Relaxed structures from a DFT study of CH3C(O)O adsorbed on Co(0001)

They can include metastable forms and reference structures, such as a clean host or a free molecule. Learned potentials proposed many of the starting structures, and made any amorphous part.

A slab (C2Co64H3O2, net moment 104.1 μB), relaxed in rev-vdW-DF2 with the first 32 atoms held:
71
Lattice="9.913 0 0 -4.9565 8.5849 0 0 0 25" pbc="T T F"
Co 0 1.431 6
Co 2.478 1.431 6
Co 4.957 1.431 6
Co 7.435 1.431 6
Co -1.239 3.577 6
Co 1.239 3.577 6
Co 3.717 3.577 6
Co 6.196 3.577 6
Co -2.478 5.723 6
Co 0 5.723 6
Co 2.478 5.723 6
Co 4.957 5.723 6
Co -3.717 7.87 6
Co -1.239 7.87 6
Co 1.239 7.87 6
Co 3.717 7.87 6
Co 1.239 0.715 8.001
Co 3.717 0.715 8.001
Co 6.196 0.715 8.001
Co 8.674 0.715 8.001
Co 0 2.862 8.001
Co 2.478 2.862 8.001
Co 4.957 2.862 8.001
Co 7.435 2.862 8.001
Co -1.239 5.008 8.001
Co 1.239 5.008 8.001
Co 3.717 5.008 8.001
Co 6.196 5.008 8.001
Co -2.478 7.154 8.001
Co 0 7.154 8.001
Co 2.478 7.154 8.001
Co 4.957 7.154 8.001
Co 0.008 1.444 10.046
Co 2.488 1.425 10.032
Co 4.966 1.427 10.035
Co 7.445 1.426 10.031
Co 1.234 3.561 10.05
Co 3.725 3.574 10.033
Co 6.205 3.575 10.031
Co -2.455 5.708 10.049
Co 2.487 5.72 10.029
Co 4.967 5.72 10.037
Co -3.712 7.862 10.029
Co -1.231 7.866 10.032
Co 1.248 7.863 10.034
Co 3.727 7.866 10.036
Co -1.21 3.583 10.085
Co -0.008 5.711 10.05
Co 1.256 0.697 11.963
Co 3.728 0.714 11.977
Co 6.198 0.709 11.977
Co 8.671 0.695 11.966
Co 7.411 2.842 11.953
Co 2.505 2.857 11.968
Co 4.958 2.857 11.976
Co 1.274 5.02 11.95
Co 3.725 5.007 11.977
Co 6.18 5.006 11.969
Co 4.96 7.15 11.977
Co -2.482 7.168 11.964
Co 0.014 7.167 11.967
Co 2.486 7.153 11.978
Co 0.018 2.838 12.088
Co -1.248 5.026 12.088
O -0.072 2.943 14.043
O -1.204 4.892 14.044
C -0.644 3.915 14.639
C -0.685 3.886 16.142
H -1.545 3.272 16.453
H 0.223 3.419 16.54
H -0.817 4.896 16.544

A slab (C2Co64H3O2, net moment 104.2 μB), relaxed in rev-vdW-DF2 with the first 32 atoms held:
71
Lattice="9.913 0 0 -4.9565 8.5849 0 0 0 25" pbc="T T F"
Co 0 1.431 6
Co 2.478 1.431 6
Co 4.957 1.431 6
Co 7.435 1.431 6
Co -1.239 3.577 6
Co 1.239 3.577 6
Co 3.717 3.577 6
Co 6.196 3.577 6
Co -2.478 5.723 6
Co 0 5.723 6
Co 2.478 5.723 6
Co 4.957 5.723 6
Co -3.717 7.87 6
Co -1.239 7.87 6
Co 1.239 7.87 6
Co 3.717 7.87 6
Co 1.239 0.715 8.001
Co 3.717 0.715 8.001
Co 6.196 0.715 8.001
Co 8.674 0.715 8.001
Co 0 2.862 8.001
Co 2.478 2.862 8.001
Co 4.957 2.862 8.001
Co 7.435 2.862 8.001
Co -1.239 5.008 8.001
Co 1.239 5.008 8.001
Co 3.717 5.008 8.001
Co 6.196 5.008 8.001
Co -2.478 7.154 8.001
Co 0 7.154 8.001
Co 2.478 7.154 8.001
Co 4.957 7.154 8.001
Co 0.011 1.425 10.03
Co 2.487 1.426 10.034
Co 4.964 1.439 10.048
Co 7.444 1.437 10.044
Co -1.24 3.566 10.044
Co 1.249 3.578 10.027
Co 3.737 3.57 10.045
Co -2.482 5.712 10.048
Co 0.004 5.721 10.033
Co 2.482 5.721 10.034
Co 4.973 5.71 10.045
Co -3.709 7.864 10.034
Co -1.232 7.866 10.034
Co 1.243 7.867 10.033
Co 3.722 7.861 10.027
Co 6.22 3.563 10.087
Co 1.254 0.707 11.977
Co 3.721 0.715 11.977
Co 6.198 0.696 11.963
Co 8.699 0.689 11.96
Co 0.036 2.853 11.96
Co 2.472 2.855 11.966
Co 4.938 2.869 12.037
Co -1.221 5.016 11.963
Co 1.231 5.008 11.975
Co 3.671 5.035 11.958
Co 6.18 5.02 12.037
Co -2.476 7.151 11.977
Co -0.004 7.157 11.98
Co 2.474 7.161 11.975
Co 4.959 7.163 11.966
Co 7.501 2.824 12.068
O 5.453 4.006 13.754
O 7.378 2.892 14.065
C 6.364 3.477 14.522
C 6.149 3.593 15.999
H 5.191 3.122 16.261
H 6.07 4.657 16.269
H 6.968 3.122 16.551

A slab (C2Co64H3O2, net moment 104.2 μB), relaxed in rev-vdW-DF2 with the first 32 atoms held:
71
Lattice="9.913 0 0 -4.9565 8.5849 0 0 0 25" pbc="T T F"
Co 0 1.431 6
Co 2.478 1.431 6
Co 4.957 1.431 6
Co 7.435 1.431 6
Co -1.239 3.577 6
Co 1.239 3.577 6
Co 3.717 3.577 6
Co 6.196 3.577 6
Co -2.478 5.723 6
Co 0 5.723 6
Co 2.478 5.723 6
Co 4.957 5.723 6
Co -3.717 7.87 6
Co -1.239 7.87 6
Co 1.239 7.87 6
Co 3.717 7.87 6
Co 1.239 0.715 8.001
Co 3.717 0.715 8.001
Co 6.196 0.715 8.001
Co 8.674 0.715 8.001
Co 0 2.862 8.001
Co 2.478 2.862 8.001
Co 4.957 2.862 8.001
Co 7.435 2.862 8.001
Co -1.239 5.008 8.001
Co 1.239 5.008 8.001
Co 3.717 5.008 8.001
Co 6.196 5.008 8.001
Co -2.478 7.154 8.001
Co 0 7.154 8.001
Co 2.478 7.154 8.001
Co 4.957 7.154 8.001
Co 0.011 1.425 10.03
Co 2.487 1.426 10.034
Co 4.964 1.439 10.048
Co 7.444 1.437 10.044
Co -1.24 3.566 10.044
Co 1.249 3.578 10.027
Co 3.737 3.57 10.045
Co -2.482 5.713 10.048
Co 0.004 5.721 10.033
Co 2.482 5.721 10.034
Co 4.973 5.71 10.045
Co -3.709 7.864 10.034
Co -1.232 7.866 10.034
Co 1.243 7.867 10.033
Co 3.722 7.861 10.027
Co 6.22 3.563 10.087
Co 1.254 0.707 11.977
Co 3.721 0.715 11.977
Co 6.198 0.696 11.963
Co 8.699 0.689 11.96
Co 0.036 2.853 11.96
Co 2.472 2.855 11.966
Co 4.938 2.869 12.037
Co -1.221 5.016 11.963
Co 1.231 5.008 11.975
Co 3.671 5.035 11.958
Co 6.18 5.02 12.037
Co -2.476 7.151 11.977
Co -0.004 7.157 11.98
Co 2.474 7.161 11.975
Co 4.959 7.163 11.966
Co 7.501 2.824 12.068
O 5.453 4.005 13.755
O 7.38 2.893 14.065
C 6.366 3.479 14.522
C 6.155 3.601 15.999
H 5.197 3.132 16.265
H 6.078 4.665 16.265
H 6.974 3.13 16.551

A slab (C2Co64H3O2, net moment 104.1 μB), relaxed in rev-vdW-DF2 with the first 32 atoms held:
71
Lattice="9.913 0 0 -4.9565 8.5849 0 0 0 25" pbc="T T F"
Co 0 1.431 6
Co 2.478 1.431 6
Co 4.957 1.431 6
Co 7.435 1.431 6
Co -1.239 3.577 6
Co 1.239 3.577 6
Co 3.717 3.577 6
Co 6.196 3.577 6
Co -2.478 5.723 6
Co 0 5.723 6
Co 2.478 5.723 6
Co 4.957 5.723 6
Co -3.717 7.87 6
Co -1.239 7.87 6
Co 1.239 7.87 6
Co 3.717 7.87 6
Co 1.239 0.715 8.001
Co 3.717 0.715 8.001
Co 6.196 0.715 8.001
Co 8.674 0.715 8.001
Co 0 2.862 8.001
Co 2.478 2.862 8.001
Co 4.957 2.862 8.001
Co 7.435 2.862 8.001
Co -1.239 5.008 8.001
Co 1.239 5.008 8.001
Co 3.717 5.008 8.001
Co 6.196 5.008 8.001
Co -2.478 7.154 8.001
Co 0 7.154 8.001
Co 2.478 7.154 8.001
Co 4.957 7.154 8.001
Co 0.01 1.425 10.032
Co 2.486 1.426 10.032
Co -1.246 3.564 10.046
Co 1.248 3.577 10.029
Co 3.742 3.565 10.049
Co -2.469 5.717 10.031
Co 0.008 5.717 10.036
Co 2.486 5.716 10.037
Co 4.963 5.716 10.032
Co -3.709 7.864 10.036
Co -1.229 7.865 10.034
Co 1.247 7.863 10.029
Co 3.724 7.865 10.033
Co 4.963 1.444 10.05
Co 7.447 1.443 10.05
Co 6.205 3.549 10.085
Co 6.203 0.679 11.95
Co 1.246 0.706 11.977
Co 3.713 0.696 11.967
Co 8.692 0.695 11.968
Co 0.025 2.857 11.963
Co 2.464 2.858 11.964
Co -1.223 5.021 11.966
Co 1.245 5.007 11.977
Co 3.711 5.022 11.969
Co 6.201 5.037 11.953
Co 0.005 7.148 11.978
Co 2.483 7.148 11.977
Co -2.472 7.155 11.977
Co 4.962 7.155 11.977
Co 4.937 2.86 12.089
Co 7.464 2.858 12.088
O 5.075 2.884 14.044
O 7.329 2.877 14.043
C 6.202 2.883 14.639
C 6.204 2.926 16.143
H 7.09 2.418 16.539
H 5.284 2.483 16.541
H 6.244 3.98 16.46
